Relaxed crystal structures

LiMnGaF6 (P321), relaxed in HSE06:
{"group": "P321", "cell": {"a": 8.674, "c": 4.758}, "sites": [["Li", "3e", 0.2939, 0, 0], ["Mn", "3f", 0.6363, 0, 0.5], ["Ga", "1b", 0, 0, 0.5], ["Ga", "2d", "1/3", "2/3", 0.003], ["F", "6g", 0.0985, 0.8886, 0.2791], ["F", "6g", 0.1261, 0.5447, 0.2276], ["F", "6g", 0.2224, 0.7655, 0.7825]]}

MnF2 (P42/mnm), relaxed in HSE06:
{"group": "P4_2/mnm", "cell": {"a": 4.901, "c": 3.31}, "sites": [["Mn", "2a", 0, 0, 0], ["F", "4f", 0.3046, 0.3046, 0]]}

MnF3 (C2/c), relaxed in HSE06:
{"group": "C2/c", "cell": {"a": 9.225, "b": 5.3, "c": 5.559, "beta": 126.57}, "sites": [["Mn", "4c", 0.25, 0.25, 0], ["F", "4e", 0, 0.666, 0.25], ["F", "8f", 0.2086, 0.0104, 0.2559]]}

LiMnF4 (P21/c), relaxed in HSE06:
{"group": "P2_1/c", "cell": {"a": 5.438, "b": 4.655, "c": 5.741, "beta": 113.41}, "sites": [["Mn", "2a", 0, 0, 0], ["Li", "2d", 0.5, 0, 0.5], ["F", "4e", 0.3229, 0.1804, 0.1413], ["F", "4e", 0.8507, 0.2813, 0.1362]]}

MnF (R-3m), relaxed in HSE06:
{"group": "R-3m", "cell": {"a": 3.217, "c": 20.557}, "sites": [["Mn", "6c", 0, 0, 0.2204], ["F", "6c", 0, 0, 0.3958]]}

Mn2F3 (F-43m), relaxed in HSE06:
{"group": "F-43m", "cell": {"a": 9.365}, "sites": [["Mn", "16e", 0.1132, 0.1132, 0.1132], ["F", "24g", 0.0271, 0.25, 0.25]]}

MnF2 (Fd-3m), relaxed in HSE06:
{"group": "Fd-3m", "origin": 2, "cell": {"a": 9.171}, "sites": [["Mn", "8a", 0.125, 0.125, 0.125], ["F", "16c", 0, 0, 0]]}

Mn7F12 (R-3), relaxed in HSE06:
{"group": "R-3", "cell": {"a": 11.177, "c": 7.914}, "sites": [["Mn", "18f", 0.0277, 0.1818, 0.8378], ["Mn", "3b", 0, 0, 0.5], ["F", "18f", 0.2151, 0.3039, -0.0215], ["F", "18f", 0.0335, 0.1542, 0.3192]]}

Li2MnF3 (P4/mmm), relaxed in HSE06:
{"group": "P4/mmm", "cell": {"a": 3.869, "c": 9.413}, "sites": [["Mn", "2g", 0, 0, 0.1452], ["Li", "2h", 0.5, 0.5, 0.2945], ["Li", "2e", 0, 0.5, 0.5], ["F", "4i", 0, 0.5, 0.2635], ["F", "1b", 0, 0, 0.5], ["F", "1d", 0.5, 0.5, 0.5]]}

Li9MnF10 (Cmmm), relaxed in HSE06:
{"group": "Cmmm", "cell": {"a": 3.966, "b": 46.819, "c": 3.966}, "sites": [["Mn", "4i", 0, 0.0293, 0], ["Li", "4j", 0, 0.4427, 0.5], ["F", "4j", 0, 0.0519, 0.5], ["F", "4i", 0, 0.4481, 0], ["F", "4i", 0, 0.0996, 0], ["F", "4j", 0, 0.4027, 0.5], ["Li", "4j", 0, 0.0985, 0.5], ["Li", "4i", 0, 0.4015, 0], ["Li", "4i", 0, 0.1415, 0], ["Li", "4j", 0, 0.3577, 0.5], ["F", "4j", 0, 0.1419, 0.5], ["F", "4i", 0, 0.3581, 0], ["F", "4i", 0, 0.1852, 0], ["F", "4j", 0, 0.3149, 0.5], ["Li", "4j", 0, 0.1851, 0.5], ["Li", "4i", 0, 0.3149, 0], ["Li", "4i", 0, 0.2283, 0], ["Li", "4j", 0, 0.2716, 0.5], ["F", "4j", 0, 0.2284, 0.5], ["F", "4i", 0, 0.2716, 0]]}

Mn2F5 (P-1), relaxed in HSE06:
{"group": "P-1", "cell": {"a": 5.3, "b": 5.43, "c": 7.585, "alpha": 107.1, "beta": 97.54, "gamma": 109.74}, "sites": [["Mn", "1a", 0, 0, 0], ["Mn", "1g", 0, 0.5, 0.5], ["Mn", "2i", 0.4668, 0.2346, 0.7656], ["F", "2i", 0.1231, 0.8803, 0.7429], ["F", "2i", 0.2143, 0.3806, 0.6371], ["F", "2i", 0.2568, 0.9018, 0.1155], ["F", "2i", 0.284, 0.3462, 0.0377], ["F", "2i", 0.3076, 0.7077, 0.4344]]}

MnGaF3 (R3m), relaxed in HSE06:
{"group": "R3m", "cell": {"a": 6.008, "c": 7.328}, "sites": [["Mn", "3a", 0, 0, 0], ["Ga", "3a", 0, 0, 0.4317], ["F", "9b", 0.1803, 0.8197, 0.8739]]}

GaF (P4/nmm), no spin, relaxed in HSE06:
{"group": "P4/nmm", "origin": 1, "cell": {"a": 3.799, "c": 4.847}, "sites": [["F", "2a", 0, 0, 0], ["Ga", "2c", 0, 0.5, 0.2678]]}
